Relaxed structures from a DFT study of gaseous Ni(dmap); name: (1-dimethylamino-2-propoxo)nickel

They can include metastable forms and fragments. An ion may have rearranged or come apart. Learned potentials proposed many of the starting structures.

The neutral form of Ni(dmap) (5 C, 12 H, 1 N, 1 Ni and 1 O atoms, doublet), relaxed in ωB97X-D3(BJ):
20
pbc="F F F"
Ni -1.101 1.056 1.628
O -1.313 1.778 -0.068
C -0.682 0.924 -0.965
C -0.129 1.698 -2.164
C 0.472 0.156 -0.283
N 0.046 -0.478 0.996
C -0.795 -1.658 0.74
C 1.215 -0.862 1.796
H -1.394 0.164 -1.368
H -0.952 2.234 -2.659
H 0.604 2.447 -1.821
H 0.354 1.034 -2.902
H 1.259 0.883 -0.031
H 0.907 -0.614 -0.951
H -1.681 -1.363 0.164
H -0.235 -2.426 0.173
H -1.124 -2.091 1.695
H 1.841 -1.602 1.263
H 0.884 -1.304 2.748
H 1.823 0.027 2.011

The cation of Ni(dmap) (5 C, 12 H, 1 N, 1 Ni and 1 O atoms, charge +1, triplet), relaxed in ωB97X-D3(BJ):
20
pbc="F F F"
Ni -1.073 1.041 1.568
O -1.307 1.676 -0.033
C -0.645 0.879 -1.019
C -0.13 1.759 -2.146
C 0.487 0.096 -0.339
N 0.043 -0.477 0.973
C -0.81 -1.674 0.769
C 1.211 -0.824 1.815
H -1.402 0.18 -1.421
H -0.965 2.298 -2.613
H 0.592 2.496 -1.763
H 0.364 1.147 -2.917
H 1.313 0.791 -0.124
H 0.874 -0.709 -0.986
H -1.679 -1.419 0.147
H -0.232 -2.468 0.268
H -1.16 -2.05 1.74
H 1.835 -1.578 1.309
H 0.866 -1.237 2.773
H 1.819 0.073 1.999

The anion of Ni(dmap) (5 C, 12 H, 1 N, 1 Ni and 1 O atoms, charge -1, triplet), relaxed in ωB97X-D3(BJ):
20
pbc="F F F"
Ni -1.133 1.101 1.772
O -1.348 1.67 -0.081
C -0.674 0.882 -0.976
C -0.132 1.694 -2.164
C 0.5 0.15 -0.293
N 0.076 -0.479 0.967
C -0.807 -1.618 0.738
C 1.22 -0.874 1.778
H -1.334 0.089 -1.424
H -0.972 2.197 -2.67
H 0.555 2.476 -1.797
H 0.398 1.063 -2.902
H 1.263 0.902 -0.035
H 0.966 -0.607 -0.965
H -1.701 -1.29 0.192
H -0.297 -2.418 0.157
H -1.131 -2.025 1.707
H 1.841 -1.644 1.267
H 0.867 -1.275 2.739
H 1.842 0.008 1.989
